Relaxed structures: F-43m InAs(110) on Immm LiC(011)

3 cells of InAs(110) on 6 of LiC(011), with [1-1-2] along [01-1]; the film is strained by +1.9% and −3.7% in the plane and +1.0% along its normal. The learned potential PET-MAD placed the film on the substrate, for up to three pairs of terminations. DFT then relaxed up to 6 Å on each side of the interface, with the rest of the substrate held and the rest of the film rigid, and the same atoms of each slab alone.

The interface (33 As, 72 C, 33 In and 72 Li atoms), relaxed in r2SCAN+rVV10:
210
Lattice="0 7.1802 0 -10.7454 0 0 0 0 57.6" pbc="T T F"
Li -7.164 1.251 6.952
Li -3.582 1.251 6.952
Li -0.001 1.251 6.952
Li -8.955 4.841 6.952
Li -5.373 4.841 6.952
Li -1.792 4.841 6.952
C -7.165 3.341 7.331
C -3.583 3.341 7.331
C -0.001 3.341 7.331
C -8.956 6.931 7.331
C -5.374 6.931 7.331
C -1.792 6.931 7.331
C -8.954 0.633 8.214
C -5.372 0.633 8.214
C -1.79 0.633 8.214
C -7.163 4.223 8.214
C -3.581 4.223 8.214
C 0.001 4.223 8.214
Li -8.951 2.765 8.693
Li -5.369 2.765 8.693
Li -1.788 2.765 8.693
Li -10.742 6.355 8.693
Li -7.16 6.355 8.693
Li -3.579 6.355 8.693
Li -8.956 0.87 10.405
Li -5.374 0.87 10.405
Li -1.793 0.87 10.405
Li -7.165 4.46 10.405
Li -3.583 4.46 10.405
Li -0.002 4.46 10.405
C -8.958 3.019 10.884
C -5.377 3.019 10.884
C -1.795 3.019 10.884
C -7.167 6.609 10.884
C -3.586 6.609 10.884
C -0.004 6.609 10.884
C -7.164 0.268 11.808
C -3.582 0.268 11.808
C 0 0.268 11.808
C -8.954 3.858 11.808
C -5.373 3.858 11.808
C -1.791 3.858 11.808
Li -7.164 2.406 12.275
Li -3.582 2.406 12.275
Li 0 2.406 12.275
Li -8.954 5.997 12.275
Li -5.373 5.997 12.275
Li -1.791 5.997 12.275
Li -7.164 0.515 13.983
Li -3.582 0.515 13.983
Li 0 0.515 13.983
Li -8.954 4.105 13.983
Li -5.373 4.105 13.983
Li -1.791 4.105 13.983
C -7.164 2.654 14.45
C -3.582 2.654 14.45
C 0 2.654 14.45
C -8.954 6.244 14.45
C -5.373 6.244 14.45
C -1.791 6.244 14.45
C -7.164 3.493 15.379
C -3.582 3.493 15.379
C 0 3.493 15.379
C -8.954 7.083 15.379
C -5.373 7.083 15.379
C -1.791 7.083 15.379
Li -8.954 2.041 15.846
Li -5.373 2.041 15.846
Li -1.791 2.041 15.846
Li -7.164 5.631 15.846
Li -3.582 5.631 15.846
Li 0 5.631 15.846
Li -8.954 0.149 17.555
Li -5.373 0.149 17.555
Li -1.791 0.149 17.555
Li -7.164 3.74 17.555
Li -3.582 3.74 17.555
Li 0 3.74 17.555
C -8.954 2.288 18.022
C -5.373 2.288 18.022
C -1.791 2.288 18.022
C -7.164 5.878 18.022
C -3.582 5.878 18.022
C 0 5.878 18.022
C -8.954 3.127 18.951
C -5.373 3.127 18.951
C -1.791 3.127 18.951
C -7.164 6.718 18.951
C -3.582 6.718 18.951
C 0 6.718 18.951
Li -7.164 1.676 19.418
Li -3.582 1.676 19.418
Li 0 1.676 19.418
Li -8.954 5.266 19.418
Li -5.373 5.266 19.418
Li -1.791 5.266 19.418
Li -8.954 3.374 21.126
Li -5.373 3.374 21.126
Li -1.791 3.374 21.126
Li -7.164 6.965 21.126
Li -3.582 6.965 21.126
Li 0 6.965 21.126
C -7.164 1.923 21.593
C -3.582 1.923 21.593
C 0 1.923 21.593
C -8.954 5.513 21.593
C -5.373 5.513 21.593
C -1.791 5.513 21.593
C -10.727 2.739 22.537
C -3.551 2.824 22.461
C -8.882 6.352 22.515
C -1.846 6.405 22.463
C -7.204 2.729 22.554
C -5.389 6.288 22.575
Li -1.8 1.336 22.933
Li -7.177 4.854 23.034
Li -0.017 4.884 22.982
Li -3.579 4.966 22.98
Li -8.921 1.268 23.077
Li -5.35 1.327 23.09
Li -3.37 3.126 24.576
Li -2.012 6.681 24.55
Li -10.622 2.737 24.705
Li -8.884 6.354 24.653
Li -5.41 6.337 24.76
Li -7.26 2.759 24.903
C -1.912 1.492 25.109
C -10.352 4.731 25.127
C -0.196 5.826 25.142
C -5.134 2.246 25.289
C -3.5 5.312 25.317
C -5.67 1.123 25.354
C -8.989 1.329 25.37
C -7.179 5.093 25.685
C -1.71 2.463 25.867
Li -0.368 0.438 26.21
Li -4.937 4.061 26.352
Li -1.467 4.445 26.397
C -3.399 5.936 26.403
Li -7.193 0.15 26.456
C -9.343 1.65 26.53
Li -3.646 1.247 26.609
Li -9.286 4.146 26.839
C -7.044 4.588 26.826
As -0.098 5.795 28.503
As -3.788 3.277 28.574
In -2.78 5.696 28.745
In -9.668 1.014 28.821
As -7.081 1.029 28.752
In -6.425 3.552 28.854
As -0.198 2.331 30.744
In -2.872 2.311 30.815
In -10.084 4.815 30.824
As -3.72 7.02 30.825
As -7.426 4.773 30.918
In -6.357 7.153 30.963
In -10.024 1.194 32.965
In -6.421 3.549 33.015
As -3.766 3.467 33.008
In -2.816 5.903 33.029
As -0.184 5.919 33.041
As -7.368 1.128 33.07
In -2.827 2.344 35.191
As -0.178 2.302 35.191
In -9.99 4.737 35.191
As -7.342 4.695 35.191
In -6.409 7.131 35.191
As -3.76 7.088 35.191
In -9.99 1.147 37.365
As -7.342 1.105 37.365
In -6.409 3.541 37.365
As -3.76 3.498 37.365
In -2.827 5.934 37.365
As -0.178 5.892 37.365
In -2.827 2.344 39.539
As -0.178 2.302 39.54
In -9.99 4.737 39.539
As -7.342 4.695 39.54
In -6.409 7.131 39.539
As -3.76 7.088 39.54
In -9.99 1.147 41.713
As -7.342 1.105 41.714
In -6.409 3.541 41.713
As -3.76 3.498 41.714
In -2.827 5.934 41.713
As -0.178 5.892 41.714
In -2.827 2.344 43.887
As -0.178 2.302 43.888
In -9.99 4.737 43.887
As -7.342 4.695 43.888
In -6.409 7.131 43.887
As -3.76 7.088 43.888
In -9.97 1.133 46.026
In -6.389 3.527 46.026
In -2.807 5.92 46.026
As -7.318 1.081 46.084
As -3.737 3.475 46.084
As -0.155 5.868 46.084
As -0.19 2.294 48.198
As -7.354 4.687 48.198
As -3.772 7.081 48.198
In -2.845 2.336 48.318
In -10.008 4.729 48.318
In -6.426 7.122 48.318
In -9.727 0.786 49.931
In -6.145 3.18 49.931
In -2.563 5.573 49.931
As -7.215 0.918 50.662
As -3.634 3.312 50.662
As -0.052 5.705 50.662

The strained slab of F-43m InAs(110) alone (33 As and 33 In atoms), relaxed in r2SCAN+rVV10:
66
Lattice="0 7.1802 0 -10.7454 0 0 0 0 35.84" pbc="T T F"
As -7.204 0.912 6.79
As -3.622 3.305 6.79
As -0.041 5.698 6.79
In -9.713 0.774 7.519
In -6.131 3.168 7.519
In -2.55 5.561 7.519
In -2.831 2.333 9.129
In -9.995 4.727 9.129
In -6.413 7.12 9.129
As -0.175 2.285 9.262
As -7.339 4.679 9.262
As -3.757 7.072 9.262
In -9.96 1.118 11.429
As -7.306 1.065 11.37
In -6.378 3.511 11.429
As -3.724 3.458 11.37
In -2.796 5.904 11.429
As -0.143 5.852 11.37
In -2.813 2.331 13.57
As -0.164 2.289 13.571
In -9.976 4.725 13.57
As -7.327 4.683 13.571
In -6.395 7.118 13.57
As -3.746 7.076 13.571
In -9.976 1.135 15.744
As -7.327 1.093 15.745
In -6.395 3.528 15.744
As -3.746 3.486 15.745
In -2.813 5.921 15.744
As -0.164 5.879 15.745
In -2.813 2.331 17.918
As -0.164 2.289 17.919
In -9.976 4.725 17.918
As -7.327 4.683 17.919
In -6.395 7.118 17.918
As -3.746 7.076 17.919
In -9.976 1.135 20.093
As -7.327 1.093 20.093
In -6.395 3.528 20.093
As -3.746 3.486 20.093
In -2.813 5.921 20.093
As -0.164 5.879 20.093
In -2.813 2.331 22.267
As -0.164 2.289 22.267
In -9.976 4.725 22.267
As -7.327 4.683 22.267
In -6.395 7.118 22.267
As -3.746 7.076 22.267
In -9.956 1.121 24.405
In -6.375 3.514 24.405
In -2.793 5.907 24.405
As -7.304 1.069 24.464
As -3.723 3.462 24.464
As -0.141 5.856 24.464
As -0.176 2.281 26.577
As -7.34 4.675 26.577
As -3.758 7.068 26.577
In -2.831 2.323 26.697
In -9.994 4.716 26.697
In -6.412 7.11 26.697
In -9.713 0.774 28.31
In -6.131 3.167 28.31
In -2.549 5.561 28.31
As -7.201 0.906 29.041
As -3.619 3.299 29.041
As -0.038 5.693 29.041
